Relaxed surfaces of TaFeGe (Pnma)

Miller indices refer to the conventional cell with roughly a = 6.2 Å, b = 3.8 Å, c = 7.0 Å. A slab's termination, or an adsorbate's site, needn't be the most stable one. Unless it was free, the lattice is the bulk crystal's, which may come from another functional.

A (101) slab (12 Fe, 12 Ge and 12 Ta atoms), relaxed in PBEsol:
36
Lattice="3.8055 0 0 0 9.3448 0 0 0 27.3556" pbc="T T F"
Ge 0.951 6.748 7.304
Ta 2.854 8.708 7.847
Ta 0.951 4.058 7.864
Ge 0.951 1.198 8.104
Fe 2.854 2.429 8.187
Fe 2.854 6.324 8.68
Fe 0.951 8.203 9.28
Ge 2.854 4.165 9.699
Fe 0.951 2.812 9.999
Ta 2.854 1.014 10.32
Ta 0.951 5.779 10.503
Ge 2.854 7.675 10.623
Ge 0.951 1.649 12.078
Ta 2.854 3.561 12.267
Ta 0.951 8.346 12.326
Fe 2.854 6.489 12.707
Ge 0.951 5.196 13.121
Fe 2.854 1.121 13.341
Fe 0.951 2.984 14.014
Ge 2.854 8.254 14.234
Fe 0.951 6.961 14.648
Ta 2.854 5.104 15.029
Ta 0.951 0.544 15.089
Ge 2.854 2.456 15.278
Ge 0.951 5.775 16.733
Ta 2.854 7.671 16.853
Ta 0.951 3.092 17.035
Fe 2.854 1.293 17.356
Ge 0.951 9.285 17.657
Fe 2.854 5.247 18.075
Fe 0.951 7.126 18.676
Fe 0.951 1.676 19.169
Ge 2.854 2.907 19.252
Ta 2.854 0.047 19.491
Ta 0.951 4.742 19.509
Ge 2.854 6.702 20.051

A (112) slab (20 Fe, 20 Ge and 20 Ta atoms), relaxed in PBEsol:
60
Lattice="7.2694 0 0 -3.2852 9.5401 0 0 0 25.6614" pbc="T T F"
Ge 4.54 2.167 7.242
Ge -3.103 9.278 7.27
Fe -1.343 3.981 7.777
Ge -1.759 6.241 7.833
Ta 2.111 1.368 8.007
Fe 3.337 7.285 8.143
Ge 0.983 3.753 8.186
Ta 1.018 6.399 8.191
Fe -0.522 1.768 8.402
Ta 3.562 4.475 8.44
Fe -1.069 8.366 8.479
Ta 1.721 9.432 8.524
Fe 4.347 2.409 9.705
Ta -1.045 4.413 10.044
Ta -2.819 9.24 10.029
Ge 3.024 0.518 10.188
Fe 4.552 6.434 10.232
Ge 2.381 7.491 10.193
Fe 1.545 5.27 10.275
Ta -0.312 7.406 10.637
Ta 1.544 2.657 10.7
Ge 6.332 1.84 10.778
Ge 3.674 4.363 11.049
Fe 1.716 9.478 11.187
Ge -2.408 7.725 12.248
Fe 2.327 0.046 12.271
Ge 0.234 5.274 12.268
Ta 4.23 2.168 12.45
Ta 2.297 6.843 12.697
Fe -0.27 3.07 12.775
Fe 2.263 4.266 12.886
Ta 6.965 0.494 12.965
Ta 5.032 5.168 13.212
Ge 1.758 2.062 13.393
Fe -0.335 7.29 13.39
Ge 1.115 9.151 13.413
Fe 4.261 7.398 14.474
Ge 5.588 2.973 14.613
Ge 2.929 5.497 14.883
Ta 0.448 4.679 14.961
Ta -0.981 9.47 15.024
Fe 4.71 0.903 15.429
Fe 0.447 2.066 15.387
Ge -1.032 6.818 15.474
Ge 3.595 9.385 15.468
Ta 3.037 2.924 15.617
Ta 1.526 7.636 15.632
Fe 4.915 4.928 15.956
Ta 4.255 7.445 17.138
Ta 5.699 2.861 17.222
Fe -0.224 8.511 17.182
Fe 2.514 5.568 17.259
Fe 5.925 0.051 17.519
Ta 0.974 0.937 17.47
Ge 1.009 3.583 17.476
Ta -0.118 5.968 17.654
Ge 3.752 1.095 17.829
Fe 3.335 3.355 17.885
Ge 4.721 5.17 18.42
Ge 1.81 7.598 18.391

A (210) slab (20 Fe, 20 Ge and 20 Ta atoms), relaxed in PBEsol:
60
Lattice="6.9973 0 0 0 9.8127 0 0 0 25.893" pbc="T T F"
Ge 0.769 0.332 7.295
Ge 2.729 5.238 7.295
Ta 2.116 2.704 7.942
Ta 1.382 7.61 7.942
Fe 0.528 4.752 8.176
Fe 2.97 9.659 8.176
Fe 6.686 2.157 8.328
Fe 3.809 7.063 8.328
Ge 4.426 1.652 8.507
Ge 6.07 6.559 8.507
Ta 4.944 4.225 8.739
Ta 5.552 9.131 8.739
Ta 1.381 0.613 9.942
Ta 2.118 5.52 9.942
Ge 0.692 3.267 10.044
Ge 2.806 8.173 10.044
Fe 3.029 2.753 10.306
Fe 0.47 7.66 10.306
Fe 4.034 0.277 10.584
Fe 6.462 5.183 10.584
Ta 5.53 2.218 11.075
Ta 4.966 7.124 11.075
Ge 4.229 4.563 11.232
Ge 6.267 9.469 11.232
Ge 2.671 1.352 12.208
Ge 0.828 6.258 12.208
Ta 1.319 3.682 12.505
Ta 2.18 8.588 12.505
Fe 0.437 0.821 12.858
Fe 3.061 5.728 12.858
Fe 3.936 3.127 13.035
Fe 6.56 8.033 13.035
Ta 4.818 0.267 13.388
Ta 5.678 5.173 13.388
Ge 6.17 2.596 13.685
Ge 4.326 7.503 13.685
Ge 2.768 4.292 14.661
Ge 0.73 9.198 14.661
Ta 2.031 1.731 14.818
Ta 1.468 6.637 14.818
Fe 0.535 3.672 15.309
Fe 2.963 8.578 15.309
Fe 6.528 1.195 15.587
Fe 3.968 6.101 15.587
Ge 4.191 0.682 15.849
Ge 6.305 5.588 15.849
Ta 4.88 3.335 15.951
Ta 5.616 8.241 15.951
Ta 2.053 4.63 17.154
Ta 1.446 9.536 17.154
Ge 0.927 2.296 17.386
Ge 2.571 7.202 17.386
Fe 3.188 1.792 17.565
Fe 0.311 6.698 17.565
Fe 6.469 4.102 17.717
Fe 4.027 9.009 17.717
Ta 5.615 1.245 17.951
Ta 4.881 6.151 17.951
Ge 4.268 3.617 18.598
Ge 6.228 8.523 18.598

A (013) slab (24 Fe, 24 Ge and 24 Ta atoms), relaxed in PBEsol:
72
Lattice="6.1938 0 0 0 13.3901 0 0 0 25.4803" pbc="T T F"
Ge 1.627 1.658 7.294
Ge 1.47 8.353 7.294
Ge 4.748 4.22 7.675
Ta 3.163 6.343 7.723
Ge 4.542 10.915 7.675
Ta 6.128 13.038 7.723
Fe 5.491 1.987 7.896
Fe 0.936 3.856 7.906
Fe 3.799 8.682 7.896
Fe 2.161 10.551 7.906
Ta 6.12 6.413 8.255
Ta 3.171 13.108 8.255
Ta 2.968 2.898 9.273
Ta 0.129 9.593 9.273
Fe 0.918 0.882 9.634
Fe 2.179 7.577 9.634
Ge 1.732 5.277 9.67
Ge 1.364 11.972 9.67
Ge 4.777 1.058 9.905
Fe 4.04 5.401 9.857
Ge 4.514 7.753 9.905
Fe 5.251 12.097 9.857
Ta 6.049 3.455 10.038
Ta 3.242 10.15 10.038
Ta 0.064 6.444 11.378
Ta 3.033 13.139 11.378
Ge 1.682 2.062 11.541
Ge 1.415 8.757 11.541
Fe 2.238 4.275 11.637
Fe 0.859 10.97 11.637
Fe 4.029 2.193 11.866
Fe 5.262 8.888 11.866
Ta 6.121 0.121 12.026
Ge 4.528 4.488 11.983
Ta 3.17 6.816 12.026
Ge 4.763 11.183 11.983
Ta 0.073 3.124 13.454
Ge 1.431 5.452 13.497
Ta 3.024 9.819 13.454
Ge 1.666 12.147 13.497
Fe 2.165 1.052 13.614
Fe 0.932 7.747 13.614
Fe 5.335 5.665 13.844
Fe 3.956 12.36 13.844
Ge 4.512 1.183 13.939
Ge 4.779 7.878 13.939
Ta 3.161 3.496 14.102
Ta 6.13 10.191 14.102
Ta 2.952 6.484 15.442
Ta 0.145 13.179 15.442
Ge 1.417 2.186 15.575
Fe 0.943 4.538 15.623
Ge 1.68 8.881 15.575
Fe 2.154 11.233 15.623
Fe 5.276 2.363 15.847
Ge 4.829 4.663 15.81
Fe 4.015 9.058 15.847
Ge 4.461 11.358 15.81
Ta 3.226 0.347 16.207
Ta 6.065 7.042 16.207
Ta 3.023 3.527 17.225
Ta 0.074 10.222 17.225
Fe 0.703 1.257 17.584
Fe 4.033 6.084 17.574
Fe 2.394 7.952 17.584
Fe 5.258 12.779 17.574
Ta 0.066 3.596 17.757
Ge 1.651 5.72 17.806
Ta 3.031 10.291 17.757
Ge 1.446 12.415 17.806
Ge 4.567 1.586 18.186
Ge 4.724 8.281 18.186
